Relaxed surfaces of Ba2CoMoO6 (Fm-3m)

Miller indices refer to the conventional cell with roughly a = 8.1 Å. A slab's termination, or an adsorbate's site, needn't be the most stable one. Unless it was free, the lattice is the bulk crystal's, which may come from another functional.

A (110) slab with OH added as an adsorbate (Ba12Co6HMo6O37, net moment 3 μB), relaxed in r2SCAN+U with the first 16 atoms held:
62
Lattice="9.9189 0 0 3.3066 9.3712 0 0 0 24.2472" pbc="T T F"
O 9.066 1.204 6.725
O 7.454 3.487 6.727
O 5.761 5.891 6.725
O 4.149 8.173 6.727
Mo 8.249 2.337 7.805
Mo 4.949 7.026 7.805
O 6.607 1.175 7.99
O 9.916 3.515 7.995
O 3.303 5.862 7.991
O 6.61 8.201 7.995
Ba 1.511 1.08 8.057
Ba 5.084 3.611 8.061
Ba 8.126 5.762 8.058
Ba 11.699 8.292 8.061
Co 11.559 4.682 8.321
Co 8.253 9.368 8.322
O 10.628 6.035 9.321
O 9.055 1.196 9.389
O 7.457 3.451 9.389
O 5.769 5.889 9.369
O 4.172 8.164 9.378
O 4.043 1.264 9.51
O 2.544 3.423 9.479
O 9.105 8.138 9.541
Ba 6.719 1.223 10.809
Ba 6.464 8.085 10.842
O 11.473 8.126 10.845
O 1.73 1.273 10.929
Mo 3.285 2.37 10.899
O 4.878 3.423 10.882
Ba 9.777 3.385 10.918
Co 6.63 4.671 10.879
O 8.41 5.868 10.883
Ba 3.471 5.951 10.864
Mo 9.943 6.996 10.851
Co 13.211 9.346 10.897
O 10.835 5.839 12.059
O 2.561 3.533 12.245
O 4.053 1.281 12.304
O 5.806 5.878 12.333
O 9.211 8.018 12.311
O 8.968 1.201 12.413
O 7.473 3.354 12.428
O 4.175 8.151 12.36
Co 8.173 9.252 13.365
Co 11.585 4.753 13.479
O 3.383 5.812 13.646
Ba 1.461 1.081 13.716
O 10.298 3.545 13.706
Ba 5.008 3.65 13.681
Ba 8.238 5.633 13.757
O 6.615 8.148 13.751
Ba 11.717 8.071 13.809
O 6.471 1.033 13.875
Mo 7.989 2.076 13.928
Mo 5.018 7.003 13.908
O 10.781 5.836 14.828
O 9.06 1.173 15.005
O 7.517 3.398 15.002
O 5.779 5.83 14.994
O 4.176 8.101 15.011
H 10.675 5.245 15.581

A (110) slab with OH added as an adsorbate (Ba12Co6HMo6O37, net moment 3 μB), relaxed in r2SCAN+U with the first 16 atoms held:
62
Lattice="9.9189 0 0 3.3066 9.3712 0 0 0 24.2472" pbc="T T F"
O 9.066 1.204 6.725
O 7.454 3.487 6.727
O 5.761 5.891 6.725
O 4.149 8.173 6.727
Mo 8.249 2.337 7.805
Mo 4.949 7.026 7.805
O 6.607 1.175 7.99
O 9.916 3.515 7.995
O 3.303 5.862 7.991
O 6.61 8.201 7.995
Ba 1.511 1.08 8.057
Ba 5.084 3.611 8.061
Ba 8.126 5.762 8.058
Ba 11.699 8.292 8.061
Co 11.559 4.682 8.321
Co 8.253 9.368 8.322
O 10.633 6.055 9.279
O 9.103 1.135 9.406
O 4.014 1.307 9.43
O 7.466 3.441 9.378
O 5.758 5.897 9.374
O 4.133 8.222 9.411
O 2.49 3.452 9.538
O 9.141 8.166 9.528
O 8.424 5.903 10.836
Mo 9.965 6.992 10.836
O 11.563 8.139 10.801
O 1.68 1.215 10.85
Ba 6.758 1.206 10.854
Mo 3.275 2.344 10.886
O 4.819 3.439 10.886
Ba 9.765 3.365 10.867
Co 6.634 4.672 10.876
Ba 3.47 5.962 10.89
Ba 6.48 8.11 10.856
Co 13.214 9.346 10.851
O 10.831 5.822 12.01
O 9.082 1.073 12.216
O 4.066 1.198 12.193
O 4.121 8.265 12.214
O 2.534 3.376 12.335
O 7.43 3.416 12.344
O 5.856 5.92 12.339
O 9.277 8.016 12.288
Co 8.295 9.304 13.368
Co 11.435 4.624 13.519
Ba 1.508 1.007 13.646
O 9.836 3.337 13.634
O 3.535 5.883 13.634
O 6.592 1.133 13.677
Ba 5.103 3.557 13.666
Ba 8.245 5.725 13.747
Ba 11.744 8.141 13.745
O 6.692 8.157 13.679
Mo 8.229 2.268 13.9
Mo 5.071 6.929 13.938
O 9.042 1.086 14.932
O 10.751 5.853 14.888
O 4.27 8.148 14.941
O 7.468 3.372 15.031
O 5.872 5.849 15.061
H 10.772 5.504 15.784

A (110) slab with OH added as an adsorbate (Ba12Co6HMo6O37, net moment 1 μB), relaxed in r2SCAN+U with the first 16 atoms held:
62
Lattice="9.9189 0 0 3.3066 9.3712 0 0 0 24.2472" pbc="T T F"
O 9.066 1.204 6.725
O 7.454 3.487 6.727
O 5.761 5.891 6.725
O 4.149 8.173 6.727
Mo 8.249 2.337 7.805
Mo 4.949 7.026 7.805
O 6.607 1.175 7.99
O 9.916 3.515 7.995
O 3.303 5.862 7.991
O 6.61 8.201 7.995
Ba 1.511 1.08 8.057
Ba 5.084 3.611 8.061
Ba 8.126 5.762 8.058
Ba 11.699 8.292 8.061
Co 11.559 4.682 8.321
Co 8.253 9.368 8.322
O 10.623 6.042 9.297
O 9.139 1.095 9.438
O 4.029 1.318 9.443
O 7.502 3.394 9.381
O 5.782 5.863 9.375
O 4.181 8.151 9.378
O 2.511 3.476 9.548
O 9.12 8.159 9.536
O 8.398 5.894 10.84
Mo 9.946 6.988 10.85
Ba 6.504 8.107 10.849
O 11.507 8.121 10.817
Ba 6.723 1.228 10.878
O 1.715 1.273 10.877
Mo 3.288 2.364 10.9
Ba 9.758 3.395 10.892
O 4.841 3.463 10.896
Co 6.633 4.677 10.886
Ba 3.466 5.939 10.885
Co 13.199 9.343 10.892
O 10.807 5.821 12.034
O 4.085 1.22 12.208
O 4.095 8.325 12.193
O 8.991 1.164 12.308
O 9.241 8.008 12.303
O 2.559 3.409 12.356
O 7.409 3.46 12.354
O 5.829 5.984 12.369
Co 8.289 9.311 13.392
Co 11.439 4.639 13.542
O 3.521 5.932 13.64
Ba 1.526 1.049 13.69
O 6.575 1.128 13.729
O 9.853 3.351 13.676
Ba 5.121 3.56 13.683
O 6.664 8.193 13.702
Ba 8.243 5.709 13.768
Ba 11.711 8.145 13.808
Mo 8.244 2.25 13.919
Mo 5.077 6.939 13.969
O 10.751 5.868 14.92
O 4.243 8.193 14.918
O 9.042 1.104 14.999
O 7.456 3.402 15.008
O 5.857 5.872 15.111
H 10.754 5.51 15.811

A (110) slab with OH added as an adsorbate (Ba12Co6HMo6O37, net moment 1 μB), relaxed in r2SCAN+U with the first 16 atoms held:
62
Lattice="9.9189 0 0 3.3066 9.3712 0 0 0 24.2472" pbc="T T F"
O 9.066 1.204 6.725
O 7.454 3.487 6.727
O 5.761 5.891 6.725
O 4.149 8.173 6.727
Mo 8.249 2.337 7.805
Mo 4.949 7.026 7.805
O 6.607 1.175 7.99
O 9.916 3.515 7.995
O 3.303 5.862 7.991
O 6.61 8.201 7.995
Ba 1.511 1.08 8.057
Ba 5.084 3.611 8.061
Ba 8.126 5.762 8.058
Ba 11.699 8.292 8.061
Co 11.559 4.682 8.321
Co 8.253 9.368 8.322
O 10.615 6.038 9.287
O 9.056 1.204 9.367
O 4.033 1.325 9.432
O 7.441 3.475 9.379
O 5.726 5.942 9.373
O 4.109 8.256 9.435
O 9.125 8.157 9.538
O 2.494 3.481 9.576
O 8.401 5.887 10.838
Mo 9.945 6.988 10.835
O 11.527 8.08 10.812
O 1.738 1.23 10.864
Ba 6.741 1.222 10.855
Mo 3.296 2.347 10.901
Ba 9.761 3.383 10.871
O 4.839 3.457 10.888
Co 6.631 4.673 10.888
Ba 3.48 5.943 10.905
Ba 6.51 8.093 10.888
Co 3.311 9.335 10.9
O 10.808 5.783 12.021
O 9.127 1.003 12.181
O 4.101 1.214 12.199
O 5.864 5.888 12.342
O 9.264 7.994 12.296
O 4.231 8.168 12.32
O 2.553 3.368 12.386
O 7.435 3.358 12.386
Co 8.307 9.31 13.393
Co 11.519 4.708 13.469
O 9.789 3.296 13.632
Ba 1.53 1.014 13.702
O 6.609 1.108 13.69
Ba 5.098 3.591 13.688
O 3.514 5.876 13.677
O 6.713 8.185 13.718
Ba 8.239 5.742 13.785
Ba 11.718 8.143 13.789
Mo 5.039 6.968 13.932
Mo 8.213 2.307 13.963
O 9.047 1.055 14.912
O 10.715 5.838 14.894
O 5.882 5.86 15.02
O 4.27 8.147 15.004
O 7.446 3.367 15.117
H 10.973 5.619 15.794

A (110) slab with OH added as an adsorbate (Ba12Co6HMo6O37, net moment 3 μB), relaxed in r2SCAN+U with the first 16 atoms held:
62
Lattice="9.9189 0 0 3.3066 9.3712 0 0 0 24.2472" pbc="T T F"
O 9.066 1.204 6.725
O 7.454 3.487 6.727
O 5.761 5.891 6.725
O 4.149 8.173 6.727
Mo 8.249 2.337 7.805
Mo 4.949 7.026 7.805
O 6.607 1.175 7.99
O 9.916 3.515 7.995
O 3.303 5.862 7.991
O 6.61 8.201 7.995
Ba 1.511 1.08 8.057
Ba 5.084 3.611 8.061
Ba 8.126 5.762 8.058
Ba 11.699 8.292 8.061
Co 11.559 4.682 8.321
Co 8.253 9.368 8.322
O 10.622 6.033 9.315
O 9.068 1.2 9.377
O 7.464 3.462 9.38
O 5.754 5.879 9.376
O 4.164 8.153 9.382
O 4.055 1.28 9.51
O 2.528 3.441 9.514
O 9.115 8.161 9.559
Ba 9.786 3.404 10.848
Ba 6.476 8.09 10.847
O 1.747 1.24 10.915
Ba 6.761 1.242 10.853
Mo 3.276 2.377 10.911
O 4.857 3.444 10.915
Co 6.63 4.676 10.89
Ba 3.444 5.933 10.851
O 8.376 5.907 10.857
Mo 9.945 6.983 10.85
O 11.482 8.106 10.857
Co 3.3 9.343 10.892
O 10.777 5.802 12.033
O 4.056 1.274 12.336
O 2.52 3.448 12.28
O 9.023 1.193 12.364
O 7.497 3.413 12.376
O 5.778 5.929 12.357
O 9.232 7.995 12.365
O 4.203 8.109 12.378
Co 8.291 9.327 13.265
Co 11.504 4.763 13.596
Ba 1.625 0.929 13.711
O 6.412 0.984 13.691
Ba 5.18 3.451 13.709
O 3.375 5.755 13.748
O 6.85 8.323 13.692
O 9.983 3.402 13.755
Ba 8.169 5.85 13.797
Ba 11.591 8.277 13.818
Mo 8.462 2.39 13.889
Mo 4.834 6.851 13.884
O 10.655 5.972 14.925
O 9.015 1.12 14.989
O 7.457 3.36 14.979
O 5.847 5.903 14.982
O 4.257 8.121 14.979
H 10.822 5.719 15.837

A (110) slab with OH added as an adsorbate (Ba12Co6HMo6O37, net moment 3 μB), relaxed in r2SCAN+U with the first 16 atoms held:
62
Lattice="9.9189 0 0 3.3066 9.3712 0 0 0 24.2472" pbc="T T F"
O 9.066 1.204 6.725
O 7.454 3.487 6.727
O 5.761 5.891 6.725
O 4.149 8.173 6.727
Mo 8.249 2.337 7.805
Mo 4.949 7.026 7.805
O 6.607 1.175 7.99
O 9.916 3.515 7.995
O 3.303 5.862 7.991
O 6.61 8.201 7.995
Ba 1.511 1.08 8.057
Ba 5.084 3.611 8.061
Ba 8.126 5.762 8.058
Ba 11.699 8.292 8.061
Co 11.559 4.682 8.321
Co 8.253 9.368 8.322
O 10.625 6.029 9.305
O 9.068 1.201 9.382
O 4.013 1.342 9.424
O 7.459 3.457 9.389
O 5.754 5.879 9.381
O 4.175 8.156 9.391
O 9.131 8.141 9.501
O 2.499 3.482 9.572
Ba 9.791 3.417 10.836
Ba 3.44 5.921 10.836
Mo 9.95 6.98 10.848
O 1.742 1.239 10.923
Ba 6.755 1.221 10.856
Mo 3.288 2.359 10.912
O 4.854 3.453 10.928
Co 6.626 4.674 10.884
O 8.373 5.897 10.861
Ba 6.499 8.094 10.852
O 11.494 8.109 10.859
Co 3.305 9.347 10.882
O 10.777 5.81 12.024
O 4.125 1.181 12.166
O 9.197 8.046 12.258
O 9.005 1.181 12.38
O 2.55 3.398 12.367
O 7.496 3.393 12.399
O 5.788 5.943 12.371
O 4.225 8.106 12.405
Co 8.302 9.325 13.435
Co 1.653 4.664 13.56
Ba 1.629 0.923 13.718
Ba 5.191 3.447 13.713
O 10.036 3.425 13.718
O 3.331 5.713 13.711
Ba 8.189 5.837 13.772
Ba 11.605 8.251 13.783
O 6.394 0.977 13.86
Mo 8.515 2.416 13.897
Mo 4.788 6.807 13.893
O 6.879 8.35 13.872
O 10.721 5.868 14.799
O 9.069 1.132 14.983
O 7.518 3.388 14.99
O 5.815 5.855 14.976
O 4.215 8.073 14.99
H 10.881 5.572 15.7

A (110) slab with OH added as an adsorbate (Ba12Co6HMo6O37, net moment 1 μB), relaxed in r2SCAN+U with the first 16 atoms held:
62
Lattice="9.9189 0 0 3.3066 9.3712 0 0 0 24.2472" pbc="T T F"
O 9.066 1.204 6.725
O 7.454 3.487 6.727
O 5.761 5.891 6.725
O 4.149 8.173 6.727
Mo 8.249 2.337 7.805
Mo 4.949 7.026 7.805
O 6.607 1.175 7.99
O 9.916 3.515 7.995
O 3.303 5.862 7.991
O 6.61 8.201 7.995
Ba 1.511 1.08 8.057
Ba 5.084 3.611 8.061
Ba 8.126 5.762 8.058
Ba 11.699 8.292 8.061
Co 11.559 4.682 8.321
Co 8.253 9.368 8.322
O 10.628 6.025 9.317
O 9.065 1.197 9.379
O 4.013 1.343 9.408
O 7.462 3.457 9.385
O 5.759 5.881 9.378
O 4.175 8.154 9.387
O 9.133 8.137 9.511
O 2.491 3.495 9.595
Ba 9.767 3.398 10.85
Mo 9.942 6.992 10.837
O 1.74 1.249 10.909
Ba 6.75 1.224 10.859
Mo 3.293 2.355 10.906
O 4.849 3.459 10.914
Co 6.632 4.675 10.891
Ba 3.471 5.937 10.851
O 8.387 5.889 10.858
Ba 6.498 8.1 10.855
O 11.496 8.094 10.854
Co 3.304 9.344 10.887
O 10.788 5.793 12.043
O 4.133 1.17 12.148
O 9.209 8.031 12.264
O 8.974 1.15 12.378
O 2.577 3.364 12.405
O 7.45 3.376 12.39
O 5.831 5.962 12.368
O 4.254 8.147 12.395
Co 8.3 9.319 13.438
Co 11.53 4.741 13.495
Ba 1.596 0.965 13.713
O 9.927 3.377 13.728
Ba 5.165 3.494 13.71
O 3.421 5.804 13.725
O 6.391 0.976 13.835
Ba 8.207 5.797 13.795
Ba 11.641 8.228 13.809
O 6.869 8.339 13.837
Mo 8.43 2.363 13.911
Mo 4.876 6.878 13.909
O 10.697 5.917 14.9
O 9.02 1.097 15
O 7.446 3.358 14.999
O 5.873 5.894 14.993
O 4.272 8.136 15.001
H 10.853 5.653 15.811

A (110) slab with OH added as an adsorbate (Ba12Co6HMo6O37, net moment 1 μB), relaxed in r2SCAN+U with the first 16 atoms held:
62
Lattice="9.9189 0 0 3.3066 9.3712 0 0 0 24.2472" pbc="T T F"
O 9.066 1.204 6.725
O 7.454 3.487 6.727
O 5.761 5.891 6.725
O 4.149 8.173 6.727
Mo 8.249 2.337 7.805
Mo 4.949 7.026 7.805
O 6.607 1.175 7.99
O 9.916 3.515 7.995
O 3.303 5.862 7.991
O 6.61 8.201 7.995
Ba 1.511 1.08 8.057
Ba 5.084 3.611 8.061
Ba 8.126 5.762 8.058
Ba 11.699 8.292 8.061
Co 11.559 4.682 8.321
Co 8.253 9.368 8.322
O 10.623 6.028 9.309
O 9.069 1.195 9.381
O 4.013 1.34 9.41
O 7.46 3.453 9.388
O 5.759 5.879 9.379
O 4.174 8.153 9.389
O 9.128 8.142 9.515
O 2.495 3.485 9.582
Ba 9.771 3.393 10.841
Ba 3.455 5.941 10.848
Mo 9.949 6.983 10.847
Ba 6.504 8.097 10.849
Ba 6.745 1.216 10.858
O 1.737 1.253 10.924
Mo 3.292 2.355 10.904
O 4.85 3.46 10.921
Co 6.628 4.673 10.887
O 8.387 5.886 10.861
O 11.498 8.097 10.853
Co 3.302 9.345 10.892
O 10.785 5.815 12.048
O 4.139 1.17 12.148
O 9.206 8.038 12.267
O 8.986 1.167 12.384
O 2.578 3.368 12.39
O 7.465 3.381 12.399
O 5.814 5.96 12.37
O 4.249 8.135 12.394
Co 8.302 9.325 13.438
Co 11.523 4.699 13.563
Ba 1.601 0.949 13.708
Ba 5.167 3.48 13.705
O 3.384 5.784 13.718
O 6.397 0.982 13.839
O 9.96 3.39 13.753
Ba 8.188 5.815 13.776
Ba 11.613 8.228 13.818
O 6.872 8.346 13.845
Mo 8.442 2.374 13.915
Mo 4.846 6.861 13.902
O 10.675 5.944 14.896
O 9.02 1.104 15.003
O 7.46 3.368 15.002
O 5.85 5.885 14.986
O 4.25 8.12 14.997
H 10.71 5.617 15.799

A (110) slab with OH added as an adsorbate (Ba12Co6HMo6O37, net moment 1 μB), relaxed in r2SCAN+U with the first 16 atoms held:
62
Lattice="9.9189 0 0 3.3066 9.3712 0 0 0 24.2472" pbc="T T F"
O 9.066 1.204 6.725
O 7.454 3.487 6.727
O 5.761 5.891 6.725
O 4.149 8.173 6.727
Mo 8.249 2.337 7.805
Mo 4.949 7.026 7.805
O 6.607 1.175 7.99
O 9.916 3.515 7.995
O 3.303 5.862 7.991
O 6.61 8.201 7.995
Ba 1.511 1.08 8.057
Ba 5.084 3.611 8.061
Ba 8.126 5.762 8.058
Ba 11.699 8.292 8.061
Co 11.559 4.682 8.321
Co 8.253 9.368 8.322
O 10.614 6.039 9.284
O 9.059 1.208 9.37
O 4.037 1.324 9.433
O 7.441 3.479 9.384
O 5.722 5.951 9.374
O 4.106 8.264 9.441
O 9.131 8.164 9.536
O 2.507 3.472 9.555
Ba 6.742 1.228 10.849
O 8.392 5.898 10.834
Mo 9.952 6.982 10.845
O 11.53 8.084 10.816
O 1.745 1.235 10.873
Mo 3.299 2.35 10.9
Ba 9.775 3.385 10.863
O 4.854 3.451 10.894
Co 6.632 4.678 10.882
Ba 3.46 5.931 10.913
Ba 6.514 8.08 10.885
Co 3.309 9.332 10.897
O 10.797 5.795 12.023
O 9.136 1.01 12.182
O 4.109 1.222 12.207
O 5.863 5.87 12.345
O 9.265 8.01 12.298
O 4.232 8.159 12.327
O 2.557 3.391 12.353
O 7.469 3.359 12.394
Co 8.303 9.314 13.392
Co 11.428 4.624 13.539
Ba 1.544 1.008 13.696
O 6.625 1.124 13.706
O 9.842 3.315 13.65
Ba 5.095 3.603 13.681
O 3.503 5.877 13.674
O 6.71 8.185 13.717
Ba 8.218 5.768 13.775
Ba 11.713 8.135 13.792
Mo 5.021 6.969 13.934
Mo 8.21 2.306 13.957
O 9.07 1.068 14.9
O 10.729 5.852 14.909
O 5.878 5.862 15.018
O 4.264 8.146 15.012
O 7.476 3.377 15.12
H 10.765 5.516 15.808

A (110) slab with O added as an adsorbate (Ba12Co6Mo6O37), relaxed in r2SCAN+U with the first 16 atoms held:
61
Lattice="9.9189 0 0 3.3066 9.3712 0 0 0 24.2472" pbc="T T F"
O 9.066 1.204 6.725
O 7.454 3.487 6.727
O 5.761 5.891 6.725
O 4.149 8.173 6.727
Mo 8.249 2.337 7.805
Mo 4.949 7.026 7.805
O 6.607 1.175 7.99
O 9.916 3.515 7.995
O 3.303 5.862 7.991
O 6.61 8.201 7.995
Ba 1.511 1.08 8.057
Ba 5.084 3.611 8.061
Ba 8.126 5.762 8.058
Ba 11.699 8.292 8.061
Co 11.559 4.682 8.321
Co 8.253 9.368 8.322
O 2.624 3.297 9.205
O 9.043 1.183 9.383
O 7.451 3.475 9.364
O 5.838 5.83 9.437
O 9.211 8.049 9.433
O 4.191 8.122 9.372
O 4.128 1.208 9.577
O 10.733 5.884 9.609
O 1.722 1.306 10.816
Ba 6.695 1.296 10.847
Mo 3.256 2.414 10.828
Ba 9.712 3.426 10.847
O 4.805 3.545 10.805
Co 9.908 0.042 10.893
Co 6.56 4.724 10.914
O 8.364 5.928 10.89
Ba 3.442 6.012 10.919
Mo 9.912 7.036 10.905
O 11.472 8.113 10.92
Ba 6.451 8.169 10.889
O 2.355 3.665 11.91
O 7.262 3.606 12.177
O 9.115 8.177 12.201
O 3.962 1.481 12.333
O 5.805 5.997 12.324
O 8.923 1.251 12.388
O 10.648 5.974 12.442
O 4.187 8.332 12.352
Co 4.896 0.101 13.375
Co 11.434 4.536 13.489
O 9.66 3.514 13.582
O 3.434 6.118 13.646
O 6.535 1.222 13.702
Ba 8.077 5.818 13.721
O 6.633 8.346 13.715
Ba 11.704 8.3 13.711
Ba 1.519 1.226 13.831
Ba 4.899 3.749 13.844
Mo 8.161 2.31 13.939
Mo 4.946 7.177 13.949
O 2.359 3.657 14.688
O 7.315 3.551 14.889
O 5.794 6.056 15.021
O 4.171 8.335 15.039
O 8.938 1.279 15.109

A (110) slab with O added as an adsorbate (Ba12Co6Mo6O37), relaxed in r2SCAN+U with the first 16 atoms held:
61
Lattice="9.9189 0 0 3.3066 9.3712 0 0 0 24.2472" pbc="T T F"
O 9.066 1.204 6.725
O 7.454 3.487 6.727
O 5.761 5.891 6.725
O 4.149 8.173 6.727
Mo 8.249 2.337 7.805
Mo 4.949 7.026 7.805
O 6.607 1.175 7.99
O 9.916 3.515 7.995
O 3.303 5.862 7.991
O 6.61 8.201 7.995
Ba 1.511 1.08 8.057
Ba 5.084 3.611 8.061
Ba 8.126 5.762 8.058
Ba 11.699 8.292 8.061
Co 11.559 4.682 8.321
Co 8.253 9.368 8.322
O 9.046 1.206 9.377
O 2.564 3.398 9.422
O 7.45 3.473 9.376
O 5.752 5.904 9.384
O 4.16 8.164 9.385
O 4.092 1.257 9.521
O 10.688 5.949 9.478
O 9.171 8.102 9.467
Ba 6.489 8.132 10.824
Co 9.916 0.006 10.888
O 1.738 1.251 10.861
Ba 6.749 1.263 10.862
Mo 3.286 2.368 10.879
Ba 9.729 3.404 10.852
O 4.825 3.49 10.902
Co 6.604 4.691 10.891
O 8.366 5.917 10.865
Ba 3.452 5.959 10.865
Mo 9.923 7.019 10.882
O 11.49 8.101 10.898
O 2.461 3.466 12.198
O 9.138 8.117 12.24
O 4.027 1.311 12.3
O 10.658 5.924 12.261
O 9.023 1.169 12.374
O 7.41 3.459 12.369
O 5.83 5.998 12.417
O 4.273 8.2 12.418
Co 5.017 0.064 13.392
Co 11.378 4.565 13.471
O 3.428 5.956 13.611
Ba 1.452 1.192 13.695
O 9.797 3.437 13.743
Ba 8.203 5.677 13.699
O 6.579 1.16 13.771
Ba 4.996 3.73 13.758
Ba 11.777 8.186 13.754
O 6.753 8.305 13.87
Mo 8.163 2.284 13.953
Mo 5.227 7.229 13.966
O 2.649 5.367 14.719
O 9.013 1.167 15.029
O 7.392 3.461 15.025
O 5.793 5.948 15.04
O 4.211 8.198 15.038

A (110) slab with O added as an adsorbate (Ba12Co6Mo6O37, net moment 2 μB), relaxed in r2SCAN+U with the first 16 atoms held:
61
Lattice="9.9189 0 0 3.3066 9.3712 0 0 0 24.2472" pbc="T T F"
O 9.066 1.204 6.725
O 7.454 3.487 6.727
O 5.761 5.891 6.725
O 4.149 8.173 6.727
Mo 8.249 2.337 7.805
Mo 4.949 7.026 7.805
O 6.607 1.175 7.99
O 9.916 3.515 7.995
O 3.303 5.862 7.991
O 6.61 8.201 7.995
Ba 1.511 1.08 8.057
Ba 5.084 3.611 8.061
Ba 8.126 5.762 8.058
Ba 11.699 8.292 8.061
Co 11.559 4.682 8.321
Co 8.253 9.368 8.322
O 2.594 3.284 9.214
O 9.056 1.16 9.399
O 7.438 3.491 9.368
O 5.75 5.942 9.379
O 9.236 8.071 9.434
O 4.103 8.25 9.405
O 4.076 1.19 9.555
O 10.777 5.925 9.588
Co 9.909 0.045 10.848
O 1.608 1.231 10.794
Mo 3.234 2.393 10.818
Ba 9.707 3.394 10.849
O 4.754 3.482 10.824
Ba 6.727 1.27 10.851
Co 6.572 4.719 10.888
Ba 3.457 6.036 10.906
O 8.446 5.954 10.898
Mo 9.959 7.051 10.896
Ba 6.431 8.18 10.86
O 11.578 8.194 10.865
O 2.317 3.613 11.907
O 9.065 1.136 12.207
O 9.187 8.204 12.193
O 4.138 8.354 12.219
O 3.908 1.419 12.304
O 7.337 3.454 12.315
O 5.841 5.985 12.35
O 10.715 6.01 12.406
Co 4.905 0.096 13.352
Co 11.44 4.541 13.482
O 9.668 3.563 13.572
O 3.481 6.106 13.614
Ba 1.46 1.238 13.747
O 6.525 1.239 13.687
Ba 8.11 5.846 13.696
O 6.659 8.292 13.661
Ba 11.749 8.359 13.67
Ba 4.889 3.731 13.832
Mo 8.082 2.44 13.896
Mo 5.005 7.132 13.931
O 2.382 3.67 14.673
O 8.961 1.29 14.911
O 7.333 3.543 15.028
O 4.216 8.336 14.958
O 5.803 6.046 15.057

A (110) slab with O added as an adsorbate (Ba12Co6Mo6O37, net moment 2 μB), relaxed in r2SCAN+U with the first 16 atoms held:
61
Lattice="9.9189 0 0 3.3066 9.3712 0 0 0 24.2472" pbc="T T F"
O 9.066 1.204 6.725
O 7.454 3.487 6.727
O 5.761 5.891 6.725
O 4.149 8.173 6.727
Mo 8.249 2.337 7.805
Mo 4.949 7.026 7.805
O 6.607 1.175 7.99
O 9.916 3.515 7.995
O 3.303 5.862 7.991
O 6.61 8.201 7.995
Ba 1.511 1.08 8.057
Ba 5.084 3.611 8.061
Ba 8.126 5.762 8.058
Ba 11.699 8.292 8.061
Co 11.559 4.682 8.321
Co 8.253 9.368 8.322
O 2.612 3.342 9.282
O 9.1 1.115 9.44
O 7.473 3.423 9.377
O 5.77 5.896 9.379
O 4.161 8.184 9.371
O 10.694 5.951 9.48
O 9.163 8.092 9.467
O 4.083 1.225 9.56
Ba 6.68 1.242 10.83
O 1.688 1.318 10.839
Mo 3.267 2.397 10.843
Ba 6.476 8.131 10.843
Co 9.904 0.028 10.897
Ba 9.74 3.429 10.904
O 4.821 3.487 10.851
Co 6.591 4.684 10.903
O 8.381 5.916 10.886
Ba 3.457 5.979 10.875
Mo 9.941 6.996 10.905
O 11.484 8.15 10.862
O 2.407 3.664 12.002
O 4.074 8.372 12.18
O 8.925 1.214 12.334
O 3.97 1.39 12.306
O 7.398 3.43 12.349
O 10.729 5.936 12.254
O 9.166 8.133 12.253
O 5.811 5.999 12.379
Co 4.846 0 13.355
Co 1.642 4.453 13.468
O 9.928 3.643 13.576
O 3.465 6.035 13.605
Ba 8.191 5.692 13.709
O 6.609 8.24 13.696
Ba 11.752 8.199 13.714
O 6.475 1.152 13.791
Ba 1.483 1.262 13.876
Mo 8.01 2.219 13.869
Ba 4.876 3.658 13.889
Mo 5.045 7.027 13.966
O 2.462 3.506 14.674
O 4.178 8.253 14.918
O 8.983 1.227 14.958
O 7.461 3.491 14.964
O 5.803 5.962 15.12

A (110) slab with O added as an adsorbate (Ba12Co6Mo6O37), relaxed in r2SCAN+U with the first 16 atoms held:
61
Lattice="9.9189 0 0 3.3066 9.3712 0 0 0 24.2472" pbc="T T F"
O 9.066 1.204 6.725
O 7.454 3.487 6.727
O 5.761 5.891 6.725
O 4.149 8.173 6.727
Mo 8.249 2.337 7.805
Mo 4.949 7.026 7.805
O 6.607 1.175 7.99
O 9.916 3.515 7.995
O 3.303 5.862 7.991
O 6.61 8.201 7.995
Ba 1.511 1.08 8.057
Ba 5.084 3.611 8.061
Ba 8.126 5.762 8.058
Ba 11.699 8.292 8.061
Co 11.559 4.682 8.321
Co 8.253 9.368 8.322
O 2.627 3.315 9.226
O 9.09 1.115 9.437
O 7.48 3.431 9.374
O 5.773 5.908 9.382
O 9.187 8.061 9.447
O 4.152 8.183 9.371
O 4.099 1.211 9.561
O 10.716 5.911 9.557
O 1.683 1.327 10.823
Mo 3.26 2.417 10.834
O 4.822 3.502 10.831
Ba 6.462 8.159 10.843
Co 9.892 0.049 10.907
Ba 6.677 1.267 10.851
Ba 9.713 3.422 10.874
Co 6.58 4.71 10.902
O 8.379 5.916 10.899
Ba 3.449 6.002 10.884
Mo 9.921 7.016 10.909
O 11.478 8.138 10.888
O 2.404 3.679 11.933
O 9.127 8.17 12.218
O 4.089 8.403 12.187
O 8.942 1.217 12.32
O 3.948 1.428 12.316
O 7.354 3.465 12.342
O 5.806 6.029 12.395
O 10.678 5.971 12.362
Co 4.86 0.059 13.365
Co 11.378 4.496 13.466
O 9.725 3.607 13.609
O 3.462 6.129 13.61
Ba 8.126 5.768 13.723
O 6.608 8.294 13.698
Ba 11.72 8.297 13.727
O 6.492 1.193 13.751
Ba 1.464 1.255 13.83
Ba 4.84 3.716 13.838
Mo 8.029 2.335 13.896
Mo 5.019 7.093 13.979
O 2.337 3.6 14.644
O 4.174 8.331 14.937
O 8.962 1.285 14.968
O 7.327 3.517 14.997
O 5.777 6.022 15.13
